Relaxed surfaces of LiGe3SbTe5 (R3m)

Miller indices refer to the conventional cell with roughly a = 4.2 Å, c = 53.0 Å. A slab's termination, or an adsorbate's site, needn't be the most stable one. Unless it was free, the lattice is the bulk crystal's, which may come from another functional.

A (11-20) slab (15 Ge, 5 Li, 5 Sb and 25 Te atoms), relaxed in r2SCAN+rVV10 with the first 10 atoms held:
50
Lattice="7.3117 0 0 2.4372 17.7205 0 0 0 22.7229" pbc="T T F"
Li 0 -0.001 11.361
Te 2.437 1.903 11.361
Ge 4.874 3.385 11.361
Te 7.312 5.414 11.361
Ge 2.437 6.884 11.361
Te 4.874 8.926 11.361
Ge 7.312 10.412 11.361
Te 2.437 12.417 11.361
Sb 4.874 14.223 11.361
Te 7.312 16.115 11.361
Te 2.527 12.428 7.143
Te 7.544 16.185 7.071
Te 2.349 1.989 7.192
Te 7.33 5.497 7.218
Sb 4.761 14.067 7.193
Ge 2.188 6.949 7.342
Te 4.948 8.986 7.253
Ge 7.119 10.413 7.34
Li 7.282 0.139 7.432
Ge 4.595 3.376 7.361
Li 3.744 0.189 8.887
Ge 6.031 7.06 9.132
Sb 8.534 14.473 9.055
Te 3.892 16.033 9.148
Ge 1.154 3.562 9.217
Te 3.667 5.424 9.184
Te 1.273 8.928 9.244
Ge 3.605 10.645 9.206
Te 6.181 12.433 9.177
Te 6.113 1.986 9.275
Te 6.113 1.986 13.448
Ge 1.154 3.562 13.506
Te 3.667 5.424 13.539
Te 1.273 8.928 13.478
Ge 3.605 10.645 13.517
Te 6.181 12.433 13.546
Ge 6.031 7.06 13.591
Te 3.892 16.033 13.575
Sb 8.534 14.473 13.668
Li 3.744 0.189 13.836
Li 7.282 0.139 15.291
Ge 4.595 3.376 15.362
Ge 2.188 6.949 15.381
Ge 7.119 10.413 15.383
Te 2.349 1.989 15.531
Te 7.33 5.497 15.505
Te 4.948 8.986 15.47
Sb 4.761 14.067 15.53
Te 2.527 12.428 15.58
Te 7.544 16.185 15.652

A (0001) slab (3 Ge, 1 Li, 1 Sb and 5 Te atoms), relaxed in r2SCAN+rVV10 with the first 4 atoms held:
10
Lattice="4.2214 0 0 -2.1107 3.6559 0 0 0 29.9946" pbc="T T F"
Li 0 0 12.442
Te 0 2.437 14.346
Ge 2.111 1.219 15.828
Te 0 0 17.857
Te 0 0 7.34
Sb 0 2.437 9.055
Te 2.111 1.219 11.027
Ge 0 2.437 19.274
Te 2.111 1.219 21.477
Ge 0 0 22.896

A (1 0 -1 10) slab (12 Ge, 4 Li, 4 Sb and 20 Te atoms), relaxed in r2SCAN+rVV10 with the first 20 atoms held:
40
Lattice="4.2214 0 0 0 21.5063 0 0 0 23.5366" pbc="T T F"
Te 2.111 2.389 10.191
Te 2.111 6.665 10.209
Te 2.111 10.922 10.239
Sb 0 13.1 10.22
Te 2.111 15.35 10.152
Li 0 17.362 10.248
Te 2.111 19.622 10.172
Ge 0 0.027 10.337
Ge 0 4.291 10.363
Ge 0 8.579 10.372
Te 0 0.187 13.185
Te 0 4.461 13.204
Te 0 8.736 13.222
Sb 2.111 15.172 13.233
Te 0 17.422 13.165
Ge 2.111 2.099 13.349
Te 0 12.994 13.252
Li 2.111 19.434 13.26
Ge 2.111 6.362 13.375
Ge 2.111 10.65 13.384
Te 0 0.256 7.317
Te 0 13.236 7.333
Li 2.111 15.256 7.28
Ge 2.111 2.027 7.433
Te 0 4.545 7.416
Te 0 8.754 7.376
Sb 2.111 10.787 7.371
Te 0 17.441 7.39
Ge 2.111 19.275 7.416
Ge 2.111 6.32 7.476
Ge 0 4.15 16.008
Ge 0 8.474 16
Ge 0 12.858 16.014
Li 0 21.468 15.976
Te 2.111 10.924 16.144
Sb 0 17.414 16.056
Te 2.111 2.32 16.183
Te 2.111 6.649 16.181
Te 2.111 15.175 16.241
Te 2.111 19.569 16.161

A (10-17) slab (24 Ge, 8 Li, 8 Sb and 40 Te atoms), relaxed in r2SCAN+rVV10 with the first 30 atoms held:
80
Lattice="8.4429 0 0 -2.1107 19.6668 0 0 0 27.4563" pbc="T T F"
Te 2.111 17.153 11.386
Te 6.332 17.153 11.386
Ge 0 19.017 11.841
Ge 4.221 19.017 11.841
Te 0 1.707 12.059
Te 4.221 1.707 12.059
Ge 2.111 3.559 12.52
Ge 6.332 3.559 12.52
Te 0 5.929 12.731
Te 4.221 5.929 12.731
Ge 2.111 7.795 13.185
Ge 6.332 7.795 13.185
Te 0 10.131 13.413
Te 4.221 10.131 13.413
Sb 2.111 12.287 13.728
Sb 6.332 12.287 13.728
Te 0 14.52 14.005
Te 4.221 14.52 14.005
Li 2.111 16.494 14.408
Li 6.332 16.494 14.408
Te 0 18.739 14.68
Te 4.221 18.739 14.68
Ge 0 0.936 15.135
Ge 4.221 0.936 15.135
Te 2.111 3.292 15.353
Te 6.332 3.292 15.353
Ge 0 5.145 15.814
Ge 4.221 5.145 15.814
Te 2.111 7.514 16.026
Te 6.332 7.514 16.026
Sb 2.108 9.444 7.304
Te -0.03 11.229 7.477
Te 4.209 11.269 7.483
Li 2.071 13.229 7.945
Li 6.345 13.763 8.103
Te 0.036 15.546 8.122
Te 4.194 15.539 8.138
Ge 6.328 17.305 8.606
Ge 2.117 17.371 8.627
Te 2.113 0.069 8.885
Te 6.333 0.07 8.882
Ge 0.004 1.802 9.29
Ge 4.221 1.801 9.286
Te 2.11 4.283 9.632
Te 6.332 4.269 9.631
Ge -0.015 6.027 9.964
Ge 4.235 6.026 9.964
Te 2.11 8.553 10.044
Te 6.327 8.495 10.207
Sb -0.09 10.614 10.389
Sb 4.3 10.624 10.39
Te 6.332 12.887 10.81
Te 2.11 12.913 10.91
Li 0.066 14.928 10.851
Li 4.155 14.92 10.868
Ge -0.068 9.442 16.536
Ge 4.289 9.442 16.537
Te 6.333 11.74 16.813
Te 2.112 11.806 16.862
Sb 0.075 14.014 17.067
Sb 4.147 14.013 17.076
Te 2.111 16.151 17.318
Te 6.335 16.257 17.545
Li 0.079 18.219 17.452
Li 4.149 18.218 17.451
Te -0.005 0.73 17.975
Te 4.226 0.727 17.978
Ge 2.099 2.586 18.071
Ge 6.349 2.596 18.076
Te 0.015 4.972 18.624
Te 4.207 4.976 18.624
Ge 6.331 6.792 18.709
Ge 2.125 6.882 18.742
Te -0.008 9.185 19.317
Te 4.226 9.174 19.314
Ge 2.112 10.929 19.486
Ge 6.346 11.35 19.544
Te 0.004 13.422 20.071
Te 4.216 13.432 20.071
Sb 6.333 15.241 20.247

A (10-14) slab (9 Ge, 3 Li, 3 Sb and 15 Te atoms), relaxed in r2SCAN+rVV10 with the first 10 atoms held:
30
Lattice="4.2214 0 0 0 18.3787 0 0 0 24.2217" pbc="T T F"
Te 2.111 8.283 10.665
Li 2.111 17.408 10.683
Te 0 1.189 11.353
Ge 0 10.039 11.446
Ge 2.111 2.941 12.135
Te 2.111 12.296 12.089
Te 0 5.22 12.772
Sb 0 14.36 12.785
Te 2.111 16.508 13.458
Ge 2.111 6.96 13.557
Te 0 7.132 7.229
Te 2.111 0.318 7.824
Ge 2.111 8.79 7.93
Li 0 17.052 7.906
Ge 0 1.996 8.698
Te 0 11.213 8.678
Sb 2.111 13.141 9.208
Te 2.111 4.214 9.276
Ge 0 5.955 9.726
Te 0 15.439 10.046
Li 0 0.189 14.211
Te 0 9.362 14.254
Ge 2.111 11.491 14.806
Te 2.111 2.226 14.931
Ge 0 4.028 15.275
Te 0 13.327 15.61
Te 2.111 6.363 16.341
Sb 2.111 15.883 16.251
Ge 0 8.127 16.713
Te 0 17.739 16.917

A (2 1 -3 10) slab (24 Ge, 8 Li, 8 Sb and 40 Te atoms), relaxed in r2SCAN+rVV10 with the first 40 atoms held:
80
Lattice="11.1689 0 0 1.5956 18.3093 0 0 0 23.739" pbc="T T F"
Te 6.382 1.61 9.824
Te 11.169 5.24 9.832
Te 4.787 8.871 9.84
Sb 11.967 14.345 9.845
Te 3.191 16.292 9.815
Ge 8.776 3.16 9.897
Ge 2.393 6.778 9.908
Ge 7.18 10.424 9.912
Te 9.573 12.482 9.853
Li 5.584 17.96 9.857
Li 0 -0.001 11.194
Te 2.393 1.958 11.161
Ge 4.787 3.508 11.234
Te 7.18 5.587 11.169
Ge 9.573 7.126 11.245
Te 11.967 9.219 11.177
Ge 3.191 10.772 11.25
Te 5.584 12.829 11.191
Sb 7.978 14.693 11.182
Te 10.371 16.64 11.152
Li 7.18 0.346 12.532
Te 9.573 2.306 12.498
Te 3.191 5.935 12.507
Te 7.978 9.566 12.515
Te 1.596 13.177 12.528
Sb 3.989 15.04 12.52
Te 6.382 16.987 12.489
Ge 0.798 3.856 12.571
Ge 5.584 7.473 12.583
Ge 10.371 11.12 12.587
Te 5.584 2.653 13.836
Te 10.371 6.283 13.844
Te 2.393 17.335 13.827
Li 3.191 0.694 13.869
Ge 7.978 4.203 13.909
Ge 1.596 7.821 13.92
Te 3.989 9.914 13.852
Ge 6.382 11.467 13.924
Te 8.776 13.524 13.865
Sb 11.169 15.388 13.857
Te 11.51 15.29 7.177
Te 7.991 4.53 7.281
Te 1.656 8.08 7.343
Te 6.488 11.671 7.271
Sb 8.749 13.566 7.336
Te 3.167 0.755 7.386
Li 2.145 17.439 7.444
Ge 5.237 2.532 7.491
Ge 10.047 6.195 7.49
Ge 3.759 9.758 7.455
Te 7.417 15.819 8.382
Li 9.994 17.271 8.367
Te 3.995 4.832 8.455
Te 8.813 8.479 8.504
Te 2.451 11.969 8.469
Sb 4.798 13.609 8.495
Ge 1.562 2.6 8.598
Ge 6.378 6.265 8.591
Ge 11.201 9.86 8.584
Te 10.328 1.205 8.661
Ge 3.713 4.844 15.044
Li 10.117 1.435 15.106
Ge 8.48 8.52 15.072
Te 11.18 10.353 15.141
Ge 2.167 12.251 15.098
Te 9.717 17.676 15.139
Te 1.565 3.07 15.182
Te 6.369 6.74 15.186
Sb 7.161 16.272 15.218
Te 4.8 14.051 15.31
Li 6.479 1.423 16.161
Ge 10.959 4.892 16.239
Ge 4.606 8.56 16.219
Ge 9.464 12.191 16.205
Sb 3.102 16.048 16.328
Te 2.402 7.024 16.439
Te 7.212 10.692 16.431
Te 8.724 3.394 16.462
Te 11.967 14.295 16.517
Te 5.694 18.239 16.492
